Relaxed structures from a DFT study of these cases:
- Ga in place of one Co atom 0.1 Å below the Co/Si-terminated CoSi(100) surface
- Ga in place of one Co atom 0.9 Å below the Co/Si-terminated CoSi(100) surface
- Ga in place of one Co atom 3.0 Å below the Co/Si-terminated CoSi(100) surface
- Ga in place of one Co atom 4.3 Å below the Co/Si-terminated CoSi(100) surface

They can include metastable forms, forms that only their symmetry keeps from distorting, and reference structures, such as a clean host or a free molecule. Many lattices were held, and may come from another functional. Learned potentials proposed many of the starting structures, and made any amorphous part.

A slab (39 Co, 1 Ga and 40 Si atoms), relaxed in rev-vdW-DF2 with the first 24 atoms held:
80
Lattice="8.833 0 0 0 8.833 0 0 0 23.3" pbc="T T F"
Co 3.776 1.568 5.5
Co 8.193 1.568 5.5
Co 3.776 5.985 5.5
Co 8.193 5.985 5.5
Si 2.903 3.722 5.555
Si 7.319 3.722 5.555
Si 2.903 8.139 5.555
Si 7.319 8.139 5.555
Si 1.514 1.514 6.374
Si 5.93 1.514 6.374
Co 0.64 3.776 6.428
Co 5.056 3.776 6.428
Si 1.514 5.93 6.374
Si 5.93 5.93 6.374
Co 0.64 8.193 6.428
Co 5.056 8.193 6.428
Co 2.848 2.848 7.708
Co 7.265 2.848 7.708
Co 2.848 7.265 7.708
Co 7.265 7.265 7.708
Si 3.722 0.695 7.763
Si 8.139 0.695 7.763
Si 3.722 5.111 7.763
Si 8.139 5.111 7.763
Co 1.575 0.631 8.631
Co 5.992 0.63 8.633
Si 0.686 2.893 8.563
Si 5.106 2.892 8.564
Co 1.574 5.048 8.632
Co 5.993 5.05 8.633
Si 0.687 7.307 8.565
Si 5.103 7.309 8.565
Co 3.779 1.552 9.92
Co 8.193 1.554 9.921
Co 3.775 5.972 9.924
Co 8.196 5.971 9.927
Si 2.908 3.711 9.964
Si 7.321 3.711 9.973
Si 2.901 8.124 9.974
Si 7.319 8.124 9.973
Si 1.512 1.504 10.776
Si 5.933 1.504 10.786
Co 0.644 3.769 10.828
Co 5.062 3.759 10.821
Si 1.514 5.915 10.792
Si 5.932 5.924 10.785
Co 0.641 8.171 10.831
Co 5.056 8.177 10.835
Co 2.853 2.842 12.104
Co 7.268 2.838 12.125
Co 2.827 7.245 12.13
Co 7.268 7.257 12.122
Si 3.726 0.673 12.189
Si 8.137 0.665 12.197
Si 3.723 5.095 12.188
Si 8.151 5.086 12.219
Co 1.572 0.638 12.991
Co 5.991 0.652 13.02
Si 0.705 2.875 12.97
Si 5.108 2.891 12.98
Co 5.981 5.078 13.002
Si 0.679 7.293 12.998
Si 5.12 7.313 13.003
Co 1.566 5.005 13.085
Co 3.715 1.581 14.319
Co 8.219 1.6 14.318
Co 3.743 5.989 14.318
Si 7.254 3.711 14.45
Co 8.177 5.946 14.354
Si 2.928 3.745 14.483
Si 2.912 8.172 14.524
Si 7.305 8.146 14.551
Co 5.094 3.772 15.096
Co 0.657 8.197 15.097
Co 5.107 8.204 15.114
Si 1.543 1.447 15.192
Si 5.896 1.583 15.183
Si 5.902 5.996 15.18
Si 1.575 6.14 15.204
Ga 0.539 3.898 15.782

A slab (39 Co, 1 Ga and 40 Si atoms), relaxed in rev-vdW-DF2 with the first 24 atoms held:
80
Lattice="8.833 0 0 0 8.833 0 0 0 23.3" pbc="T T F"
Co 3.776 1.568 5.5
Co 8.193 1.568 5.5
Co 3.776 5.985 5.5
Co 8.193 5.985 5.5
Si 2.903 3.722 5.555
Si 7.319 3.722 5.555
Si 2.903 8.139 5.555
Si 7.319 8.139 5.555
Si 1.514 1.514 6.374
Si 5.93 1.514 6.374
Co 0.64 3.776 6.428
Co 5.056 3.776 6.428
Si 1.514 5.93 6.374
Si 5.93 5.93 6.374
Co 0.64 8.193 6.428
Co 5.056 8.193 6.428
Co 2.848 2.848 7.708
Co 7.265 2.848 7.708
Co 2.848 7.265 7.708
Co 7.265 7.265 7.708
Si 3.722 0.695 7.763
Si 8.139 0.695 7.763
Si 3.722 5.111 7.763
Si 8.139 5.111 7.763
Co 1.576 0.631 8.634
Co 5.993 0.629 8.632
Si 0.69 2.891 8.568
Si 5.105 2.895 8.564
Co 1.575 5.049 8.629
Co 5.993 5.047 8.632
Si 0.689 7.309 8.564
Si 5.103 7.309 8.566
Co 3.781 1.558 9.915
Co 8.201 1.551 9.923
Co 3.776 5.974 9.92
Co 8.196 5.968 9.922
Si 2.901 3.707 9.968
Si 7.318 3.705 9.976
Si 2.911 8.14 9.984
Si 7.319 8.122 9.973
Si 1.523 1.495 10.807
Si 5.93 1.505 10.778
Co 0.645 3.754 10.832
Co 5.052 3.755 10.839
Si 1.518 5.923 10.78
Si 5.925 5.913 10.788
Co 0.649 8.177 10.83
Co 5.057 8.182 10.833
Co 2.87 2.829 12.123
Co 7.245 2.826 12.118
Co 7.248 7.242 12.117
Co 2.848 7.265 12.127
Si 8.148 0.66 12.179
Si 3.734 5.096 12.187
Si 8.129 5.07 12.19
Si 3.757 0.711 12.27
Co 5.99 0.642 13.003
Si 5.048 2.817 13.036
Si 0.733 2.872 12.993
Co 5.979 5.034 13.017
Co 1.573 5.071 12.982
Si 0.681 7.304 12.978
Si 5.107 7.318 13.011
Co 1.613 0.65 13.092
Co 8.162 1.56 14.269
Co 3.751 5.962 14.312
Co 8.122 5.97 14.304
Si 2.899 3.735 14.452
Si 7.299 3.739 14.532
Si 2.853 8.072 14.553
Si 7.257 8.125 14.554
Si 6.024 1.589 15.108
Co 5.044 3.689 15.113
Co 0.68 3.779 15.067
Si 1.458 5.984 15.148
Co 0.624 8.16 15.07
Co 5.042 8.247 15.128
Si 5.881 5.978 15.178
Si 1.326 1.548 15.325
Ga 3.733 1.396 16.028

A slab (39 Co, 1 Ga and 40 Si atoms), relaxed in rev-vdW-DF2 with the first 24 atoms held:
80
Lattice="8.833 0 0 0 8.833 0 0 0 23.3" pbc="T T F"
Co 3.776 1.568 5.5
Co 8.193 1.568 5.5
Co 3.776 5.985 5.5
Co 8.193 5.985 5.5
Si 2.903 3.722 5.555
Si 7.319 3.722 5.555
Si 2.903 8.139 5.555
Si 7.319 8.139 5.555
Si 1.514 1.514 6.374
Si 5.93 1.514 6.374
Co 0.64 3.776 6.428
Co 5.056 3.776 6.428
Si 1.514 5.93 6.374
Si 5.93 5.93 6.374
Co 0.64 8.193 6.428
Co 5.056 8.193 6.428
Co 2.848 2.848 7.708
Co 7.265 2.848 7.708
Co 2.848 7.265 7.708
Co 7.265 7.265 7.708
Si 3.722 0.695 7.763
Si 8.139 0.695 7.763
Si 3.722 5.111 7.763
Si 8.139 5.111 7.763
Co 1.57 0.618 8.65
Co 5.973 0.651 8.622
Si 0.686 2.89 8.562
Si 5.101 2.893 8.565
Co 5.999 5.04 8.629
Co 1.564 5.054 8.642
Si 0.688 7.298 8.577
Si 5.101 7.307 8.556
Co 3.789 1.546 9.935
Co 8.196 1.555 9.934
Co 3.772 5.978 9.913
Si 7.32 8.141 9.874
Si 2.911 3.711 9.971
Si 7.316 3.704 9.979
Co 8.168 5.984 9.979
Si 2.916 8.136 9.966
Si 1.54 1.504 10.787
Si 5.944 1.499 10.805
Co 0.662 3.739 10.824
Co 5.057 3.759 10.844
Si 1.499 5.922 10.803
Si 5.907 5.904 10.758
Co 0.561 8.173 10.93
Co 5.12 8.152 10.858
Co 2.868 2.859 12.133
Co 2.866 7.273 12.076
Si 3.762 0.702 12.196
Si 8.246 0.857 12.236
Co 7.241 2.865 12.159
Si 8.189 4.969 12.226
Si 3.736 5.108 12.208
Ga 7.31 7.357 12.331
Co 6.073 0.593 13.038
Co 1.624 0.691 13.033
Si 5.124 2.93 13.028
Co 1.592 5.086 13.039
Co 6.015 5.162 12.991
Si 0.752 2.917 13.053
Si 0.91 7.341 13.139
Si 4.942 7.359 13.084
Co 3.762 1.596 14.322
Co 8.18 6.081 14.266
Co 8.152 1.615 14.381
Co 3.695 5.996 14.366
Si 2.909 3.757 14.575
Si 7.318 3.801 14.591
Si 2.9 8.216 14.7
Si 7.311 8.264 14.925
Co 0.691 3.817 15.141
Co 5.119 3.821 15.122
Si 1.5 1.62 15.229
Si 5.899 1.61 15.209
Si 5.892 6.036 15.19
Co 5.093 8.222 15.184
Co 0.703 8.254 15.177
Si 1.468 6.011 15.274

A slab (39 Co, 1 Ga and 40 Si atoms), relaxed in rev-vdW-DF2 with the first 24 atoms held:
80
Lattice="8.833 0 0 0 8.833 0 0 0 23.3" pbc="T T F"
Co 3.776 1.568 5.5
Co 8.193 1.568 5.5
Co 3.776 5.985 5.5
Co 8.193 5.985 5.5
Si 2.903 3.722 5.555
Si 7.319 3.722 5.555
Si 2.903 8.139 5.555
Si 7.319 8.139 5.555
Si 1.514 1.514 6.374
Si 5.93 1.514 6.374
Co 0.64 3.776 6.428
Co 5.056 3.776 6.428
Si 1.514 5.93 6.374
Si 5.93 5.93 6.374
Co 0.64 8.193 6.428
Co 5.056 8.193 6.428
Co 2.848 2.848 7.708
Co 7.265 2.848 7.708
Co 2.848 7.265 7.708
Co 7.265 7.265 7.708
Si 3.722 0.695 7.763
Si 8.139 0.695 7.763
Si 3.722 5.111 7.763
Si 8.139 5.111 7.763
Co 1.573 0.628 8.641
Co 5.997 0.627 8.632
Si 0.687 2.895 8.564
Si 5.108 2.899 8.568
Co 1.57 5.052 8.638
Co 6 5.056 8.643
Si 0.685 7.318 8.569
Si 5.106 7.308 8.558
Co 3.788 1.551 9.917
Co 8.195 1.556 9.917
Co 3.787 5.983 9.916
Co 8.187 5.995 9.929
Si 2.911 3.714 9.966
Si 7.316 3.707 9.964
Si 2.906 8.129 9.968
Si 7.285 8.092 10.028
Si 1.513 1.501 10.783
Si 5.934 1.495 10.791
Co 0.635 3.766 10.826
Co 5.064 3.777 10.829
Si 1.509 5.929 10.789
Si 5.988 5.994 10.822
Co 5.08 8.168 10.84
Co 0.596 8.173 10.872
Co 2.845 2.841 12.103
Co 7.252 2.847 12.108
Si 8.12 5.176 12.126
Co 2.847 7.261 12.109
Si 3.747 0.687 12.184
Si 8.12 0.668 12.19
Si 3.718 5.096 12.168
Co 5.986 5.107 12.948
Co 1.592 0.655 13.001
Co 5.997 0.658 13.014
Si 0.7 2.901 12.983
Si 5.113 2.906 13.004
Co 1.586 5.028 13.012
Si 0.726 7.319 13.025
Si 5.193 7.297 12.958
Co 3.751 1.59 14.298
Co 8.192 1.593 14.287
Si 7.326 3.831 14.298
Co 3.736 5.954 14.289
Co 8.229 5.967 14.256
Si 2.943 8.13 14.447
Si 2.902 3.735 14.591
Ga 7.385 8.158 14.746
Co 5.173 3.777 15.136
Si 5.912 5.997 15.135
Co 5.057 8.164 15.084
Si 5.882 1.521 15.226
Si 1.517 1.584 15.172
Co 0.609 3.746 15.165
Si 1.504 5.933 15.193
Co 0.835 8.19 15.152
Si 7.63 2.807 16.433

A slab (39 Co, 1 Ga and 40 Si atoms), relaxed in rev-vdW-DF2 with the first 24 atoms held:
80
Lattice="8.833 0 0 0 8.833 0 0 0 23.3" pbc="T T F"
Co 3.776 1.568 5.5
Co 8.193 1.568 5.5
Co 3.776 5.985 5.5
Co 8.193 5.985 5.5
Si 2.903 3.722 5.555
Si 7.319 3.722 5.555
Si 2.903 8.139 5.555
Si 7.319 8.139 5.555
Si 1.514 1.514 6.374
Si 5.93 1.514 6.374
Co 0.64 3.776 6.428
Co 5.056 3.776 6.428
Si 1.514 5.93 6.374
Si 5.93 5.93 6.374
Co 0.64 8.193 6.428
Co 5.056 8.193 6.428
Co 2.848 2.848 7.708
Co 7.265 2.848 7.708
Co 2.848 7.265 7.708
Co 7.265 7.265 7.708
Si 3.722 0.695 7.763
Si 8.139 0.695 7.763
Si 3.722 5.111 7.763
Si 8.139 5.111 7.763
Si 5.101 7.235 8.437
Si 0.694 7.288 8.548
Co 1.55 0.658 8.632
Si 0.689 2.901 8.57
Si 5.086 2.873 8.56
Co 5.981 5.025 8.63
Co 5.979 0.567 8.727
Co 1.596 5.057 8.66
Co 8.196 1.559 9.946
Co 8.217 5.949 9.949
Si 7.476 8.126 9.91
Co 3.792 1.492 9.977
Si 2.895 3.703 9.984
Si 7.354 3.707 9.966
Co 3.854 6.064 9.96
Si 2.76 8.126 9.958
Si 1.504 1.519 10.828
Si 5.964 1.657 10.807
Co 5.016 3.756 10.844
Si 6.016 5.758 10.812
Si 1.534 5.921 10.834
Co 0.651 3.769 10.853
Ga 5.085 8.148 10.852
Co 0.649 8.176 10.894
Co 2.897 7.308 12.144
Co 7.16 7.275 12.07
Si 8.113 0.687 12.231
Co 2.827 2.874 12.154
Co 7.264 2.889 12.176
Si 3.731 5.123 12.25
Si 8.153 5.111 12.244
Si 3.659 0.743 12.307
Co 5.934 0.643 12.994
Si 0.687 2.924 13.045
Co 1.539 0.671 13.072
Si 5.09 2.919 13.052
Co 1.572 5.101 13.051
Co 5.98 5.087 13.07
Si 0.701 7.33 13.053
Si 5.12 7.29 13.222
Co 8.122 1.592 14.34
Co 8.12 6.037 14.334
Co 3.714 1.606 14.394
Co 3.691 5.991 14.398
Si 2.874 3.763 14.601
Si 7.293 3.768 14.586
Si 2.882 8.192 14.633
Si 7.288 8.205 14.609
Co 0.657 3.82 15.148
Si 1.442 1.614 15.237
Si 5.888 1.61 15.229
Co 5.086 3.805 15.165
Si 1.438 6.032 15.233
Co 0.662 8.233 15.153
Co 5.093 8.241 15.229
Si 5.876 6 15.298
